Relaxed crystal structures

TiPd5Cd2 (I4/mmm), relaxed in r2SCAN:
{"group": "I4/mmm", "cell": {"a": 4.063, "c": 15.365}, "sites": [["Ti", "2a", 0, 0, 0], ["Pd", "2b", 0, 0, 0.5], ["Pd", "8g", 0, 0.5, 0.1189], ["Cd", "4e", 0, 0, 0.2537]]}

TiPt3 (I4/mmm), relaxed in r2SCAN:
{"group": "I4/mmm", "cell": {"a": 3.911, "c": 15.78}, "sites": [["Ti", "4e", 0, 0, 0.1289], ["Pt", "4e", 0, 0, 0.3778], ["Pt", "4c", 0, 0.5, 0], ["Pt", "4d", 0, 0.5, 0.25]]}

TiPd2Pt (I4/mmm), relaxed in r2SCAN:
{"group": "I4/mmm", "cell": {"a": 3.881, "c": 15.815}, "sites": [["Ti", "4e", 0, 0, 0.1286], ["Pt", "4e", 0, 0, 0.3773], ["Pd", "4c", 0, 0.5, 0], ["Pd", "4d", 0, 0.5, 0.25]]}

TiPd2Pt (I4/mmm), relaxed in r2SCAN:
{"group": "I4/mmm", "cell": {"a": 3.905, "c": 15.627}, "sites": [["Ti", "4e", 0, 0, 0.1296], ["Pd", "4e", 0, 0, 0.3785], ["Pd", "4c", 0, 0.5, 0], ["Pt", "4d", 0, 0.5, 0.25]]}

HfTiPd4Pt2 (I4/mmm), relaxed in r2SCAN:
{"group": "I4/mmm", "cell": {"a": 5.549, "c": 7.993}, "sites": [["Ti", "2a", 0, 0, 0], ["Hf", "2b", 0, 0, 0.5], ["Pt", "4c", 0, 0.5, 0], ["Pd", "8f", 0.25, 0.25, 0.25]]}
